Relaxed structures from a DFT study of In on Mo's site in Mo (Im-3m)

They can include metastable forms and reference structures, such as a clean host or a free molecule. Learned potentials proposed many of the starting structures, and made any amorphous part.

A periodic cell (InMo215), relaxed in r2SCAN:
216
Lattice="-9.4532 9.4532 9.4532 9.4532 -9.4532 9.4532 9.4532 9.4532 -9.4532" pbc="T T T"
Mo 7.832 7.832 -7.832
Mo 6.297 6.297 -6.297
Mo 9.453 6.29 -6.29
Mo 6.29 9.453 -6.29
Mo 4.727 4.727 -4.727
Mo 7.879 4.728 -4.728
Mo 11.027 4.728 -4.728
Mo 4.728 7.879 -4.728
Mo 7.878 7.878 -4.715
Mo 4.728 11.027 -4.728
Mo 3.156 3.156 -3.156
Mo 6.303 6.303 -3.153
Mo 6.301 3.15 -3.15
Mo 9.453 3.149 -3.149
Mo 12.606 3.15 -3.15
Mo 3.15 6.301 -3.15
Mo 9.453 6.302 -3.148
Mo 3.149 9.453 -3.149
Mo 6.302 9.453 -3.148
Mo 3.15 12.606 -3.15
Mo 1.621 1.621 -1.621
Mo 4.738 1.575 -1.575
Mo 7.88 1.575 -1.575
Mo 11.027 1.575 -1.575
Mo 14.168 1.575 -1.575
Mo 1.575 4.738 -1.575
Mo 4.725 4.725 -1.574
Mo 7.878 4.727 -1.576
Mo 11.029 4.727 -1.576
Mo 1.575 7.88 -1.575
Mo 4.727 7.878 -1.576
Mo 7.878 7.878 -1.573
Mo 1.575 11.027 -1.575
Mo 4.727 11.029 -1.576
Mo 1.575 14.168 -1.575
In 0 0 0
Mo 3.129 0 0
Mo 6.293 0 0
Mo 9.453 0 0
Mo 12.614 0 0
Mo 15.777 0 0
Mo 0 3.129 0
Mo 3.163 3.163 0
Mo 6.305 3.151 0
Mo 9.453 3.152 0
Mo 12.601 3.151 0
Mo 0 6.293 0
Mo 3.151 6.305 0
Mo 6.304 6.304 0
Mo 9.453 6.302 0
Mo 0 9.453 0
Mo 3.152 9.453 0
Mo 6.302 9.453 0
Mo 0 12.614 0
Mo 3.151 12.601 0
Mo 0 15.777 0
Mo 1.621 -1.621 1.621
Mo 4.738 -1.575 1.575
Mo 7.88 -1.575 1.575
Mo 11.027 -1.575 1.575
Mo 14.168 -1.575 1.575
Mo -1.621 1.621 1.621
Mo 1.621 1.621 1.621
Mo 4.738 1.575 1.575
Mo 7.88 1.575 1.575
Mo 11.027 1.575 1.575
Mo 14.168 1.575 1.575
Mo -1.575 4.738 1.575
Mo 1.575 4.738 1.575
Mo 4.725 4.725 1.574
Mo 7.878 4.727 1.576
Mo 11.029 4.727 1.576
Mo -1.575 7.88 1.575
Mo 1.575 7.88 1.575
Mo 4.727 7.878 1.576
Mo 7.878 7.878 1.573
Mo -1.575 11.027 1.575
Mo 1.575 11.027 1.575
Mo 4.727 11.029 1.576
Mo -1.575 14.168 1.575
Mo 1.575 14.168 1.575
Mo 6.301 -3.15 3.15
Mo 9.453 -3.149 3.149
Mo 12.606 -3.15 3.15
Mo 0 0 3.129
Mo 6.301 3.15 3.15
Mo 9.453 3.149 3.149
Mo 12.606 3.15 3.15
Mo -3.15 6.301 3.15
Mo 3.15 6.301 3.15
Mo 9.453 6.302 3.148
Mo -3.149 9.453 3.149
Mo 3.149 9.453 3.149
Mo 6.302 9.453 3.148
Mo -3.15 12.606 3.15
Mo 3.15 12.606 3.15
Mo 3.156 -3.156 3.156
Mo 3.163 0 3.163
Mo 6.305 0 3.151
Mo 9.453 0 3.152
Mo 12.601 0 3.151
Mo -3.156 3.156 3.156
Mo 0 3.163 3.163
Mo 3.156 3.156 3.156
Mo 0 6.305 3.151
Mo 6.303 6.303 3.153
Mo 0 9.453 3.152
Mo 0 12.601 3.151
Mo 4.727 -4.727 4.727
Mo 7.879 -4.728 4.728
Mo 11.027 -4.728 4.728
Mo 1.575 -1.575 4.738
Mo 4.725 -1.574 4.725
Mo 7.878 -1.576 4.727
Mo 11.029 -1.576 4.727
Mo -1.575 1.575 4.738
Mo 1.575 1.575 4.738
Mo 4.725 1.574 4.725
Mo 7.878 1.576 4.727
Mo 11.029 1.576 4.727
Mo -4.727 4.727 4.727
Mo -1.574 4.725 4.725
Mo 1.574 4.725 4.725
Mo 4.727 4.727 4.727
Mo 7.879 4.728 4.728
Mo 11.027 4.728 4.728
Mo -4.728 7.879 4.728
Mo -1.576 7.878 4.727
Mo 1.576 7.878 4.727
Mo 4.728 7.879 4.728
Mo 7.878 7.878 4.715
Mo -4.728 11.027 4.728
Mo -1.576 11.029 4.727
Mo 1.576 11.029 4.727
Mo 4.728 11.027 4.728
Mo 6.297 -6.297 6.297
Mo 9.453 -6.29 6.29
Mo 6.303 -3.153 6.303
Mo 3.15 -3.15 6.301
Mo 9.453 -3.148 6.302
Mo 0 0 6.293
Mo 3.151 0 6.305
Mo 6.304 0 6.304
Mo 9.453 0 6.302
Mo -3.15 3.15 6.301
Mo 3.15 3.15 6.301
Mo 9.453 3.148 6.302
Mo 0 3.151 6.305
Mo 6.303 3.153 6.303
Mo -6.297 6.297 6.297
Mo -3.153 6.303 6.303
Mo 0 6.304 6.304
Mo 3.153 6.303 6.303
Mo 6.297 6.297 6.297
Mo 9.453 6.29 6.29
Mo -6.29 9.453 6.29
Mo -3.148 9.453 6.302
Mo 0 9.453 6.302
Mo 3.148 9.453 6.302
Mo 6.29 9.453 6.29
Mo 7.832 -7.832 7.832
Mo -7.832 7.832 7.832
Mo 7.832 7.832 7.832
Mo 4.728 -4.728 7.879
Mo 7.878 -4.715 7.878
Mo 1.575 -1.575 7.88
Mo 4.727 -1.576 7.878
Mo 7.878 -1.573 7.878
Mo -1.575 1.575 7.88
Mo 1.575 1.575 7.88
Mo 4.727 1.576 7.878
Mo 7.878 1.573 7.878
Mo -4.728 4.728 7.879
Mo -1.576 4.727 7.878
Mo 1.576 4.727 7.878
Mo 4.728 4.728 7.879
Mo 7.878 4.715 7.878
Mo -4.715 7.878 7.878
Mo -1.573 7.878 7.878
Mo 1.573 7.878 7.878
Mo 4.715 7.878 7.878
Mo 6.29 -6.29 9.453
Mo 3.149 -3.149 9.453
Mo 6.302 -3.148 9.453
Mo 0 0 9.453
Mo 3.152 0 9.453
Mo 6.302 0 9.453
Mo -3.149 3.149 9.453
Mo 3.149 3.149 9.453
Mo 6.302 3.148 9.453
Mo 0 3.152 9.453
Mo -6.29 6.29 9.453
Mo -3.148 6.302 9.453
Mo 0 6.302 9.453
Mo 3.148 6.302 9.453
Mo 6.29 6.29 9.453
Mo 4.728 -4.728 11.027
Mo 1.575 -1.575 11.027
Mo 4.727 -1.576 11.029
Mo -1.575 1.575 11.027
Mo 1.575 1.575 11.027
Mo 4.727 1.576 11.029
Mo -4.728 4.728 11.027
Mo -1.576 4.727 11.029
Mo 1.576 4.727 11.029
Mo 4.728 4.728 11.027
Mo 3.15 -3.15 12.606
Mo 0 0 12.614
Mo 3.151 0 12.601
Mo -3.15 3.15 12.606
Mo 3.15 3.15 12.606
Mo 0 3.151 12.601
Mo 1.575 -1.575 14.168
Mo -1.575 1.575 14.168
Mo 1.575 1.575 14.168
Mo 0 0 15.777
